Relaxed structures: Im-3m Na(110) on Fm-3m AcH2(111)

6 cells of Na(110) on 5 of AcH2(111), with [1-1-1] along [1-21]; the film is strained by +1.8% and −0.2% in the plane and −0.6% along its normal. The learned potential PET-MAD placed the film on the substrate, for up to three pairs of terminations. DFT then relaxed up to 6 Å on each side of the interface, with the rest of the substrate held and the rest of the film rigid, and the same atoms of each slab alone.

The interface (Ac20H40Na24), relaxed in r2SCAN+rVV10:
84
Lattice="0 7.2276 0 -10.4321 -3.6138 0 0 0 35.84" pbc="T T F"
H -6.266 -1.198 6.52
H -8.352 2.416 6.52
H -4.179 2.416 6.52
H -0.007 2.416 6.52
H -2.093 6.03 6.52
Ac -8.353 0.003 7.275
Ac -4.18 0.003 7.275
Ac -0.007 0.003 7.275
Ac -6.266 3.617 7.275
Ac -2.094 3.617 7.275
H -8.361 -2.407 8.089
H -6.274 1.207 8.089
H -2.102 1.207 8.089
H -4.188 4.821 8.089
H -0.015 4.821 8.089
H -10.427 -3.609 9.76
H -8.341 0.005 9.76
H -4.168 0.005 9.76
H -6.254 3.619 9.76
H -2.082 3.619 9.76
Ac -8.344 -2.408 10.644
Ac -10.43 1.206 10.644
Ac -6.257 1.206 10.644
Ac -2.084 1.206 10.644
Ac -4.171 4.82 10.644
H -6.259 -1.205 11.443
H -8.346 2.409 11.443
H -4.173 2.409 11.443
H 0 2.409 11.443
H -2.086 6.023 11.443
H -8.346 -2.409 13.146
H -6.259 1.205 13.146
H -2.086 1.205 13.146
H -4.173 4.818 13.146
H 0 4.818 13.146
Ac -10.428 -1.198 13.997
Ac -6.259 -1.198 13.994
Ac -8.345 2.412 14
Ac -4.174 2.413 13.996
Ac -2.091 6.032 13.995
H -8.339 0 14.89
H -4.179 0.002 14.883
H -6.259 3.619 14.881
H -2.086 3.614 14.857
H 0.001 7.226 14.865
H -10.417 -1.222 16.536
H -6.261 -1.19 16.533
H -8.343 2.408 16.547
H -4.185 2.417 16.538
H -2.11 6.012 16.533
Ac -2.075 3.594 17.336
Ac -0.026 7.203 17.346
Ac -8.328 -0.007 17.39
Ac -4.194 0.006 17.385
Ac -6.26 3.647 17.373
H -8.389 -2.429 18.058
H -10.421 1.176 18.069
H -2.105 1.195 18.066
H -6.26 1.253 18.077
H -4.132 4.822 18.053
Na -10.213 0.943 20.497
Na -2.318 1.233 20.503
Na -3.394 4.89 20.546
Na -9.122 -2.793 20.628
Na -6.065 2.129 20.659
Na -6.4 -1.094 20.868
Na -1.047 6.373 23.431
Na -4.462 0.217 23.547
Na -8.052 1.417 23.504
Na -1.008 2.755 23.487
Na -4.565 3.791 23.621
Na -7.987 -2.194 23.796
Na -9.747 -3.353 26.537
Na -6.269 -0.944 26.537
Na -9.747 0.261 26.537
Na -2.792 1.465 26.537
Na -6.269 2.67 26.537
Na -2.792 5.079 26.537
Na -8.008 -2.144 29.476
Na -4.53 0.265 29.476
Na -8.008 1.469 29.476
Na -1.053 2.674 29.476
Na -4.53 3.879 29.476
Na -1.053 6.288 29.476

The strained slab of Im-3m Na(110) alone (Na24), relaxed in r2SCAN+rVV10:
24
Lattice="0 7.2276 0 -10.4321 -3.6138 0 0 0 22.4" pbc="T T F"
Na -9.749 -3.301 6.821
Na -6.303 -0.933 6.815
Na -9.773 0.317 6.828
Na -2.814 1.471 6.809
Na -6.285 2.69 6.831
Na -2.79 5.088 6.809
Na -8.01 -2.117 9.711
Na -4.547 0.253 9.729
Na -8.014 1.494 9.728
Na -1.057 2.689 9.709
Na -4.534 3.873 9.711
Na -1.06 6.308 9.719
Na -9.748 -3.337 12.652
Na -6.271 -0.928 12.652
Na -9.748 0.276 12.652
Na -2.793 1.481 12.652
Na -6.271 2.686 12.652
Na -2.793 5.095 12.652
Na -8.009 -2.129 15.591
Na -4.532 0.28 15.591
Na -8.009 1.485 15.591
Na -1.055 2.69 15.591
Na -4.532 3.894 15.591
Na -1.055 6.303 15.591
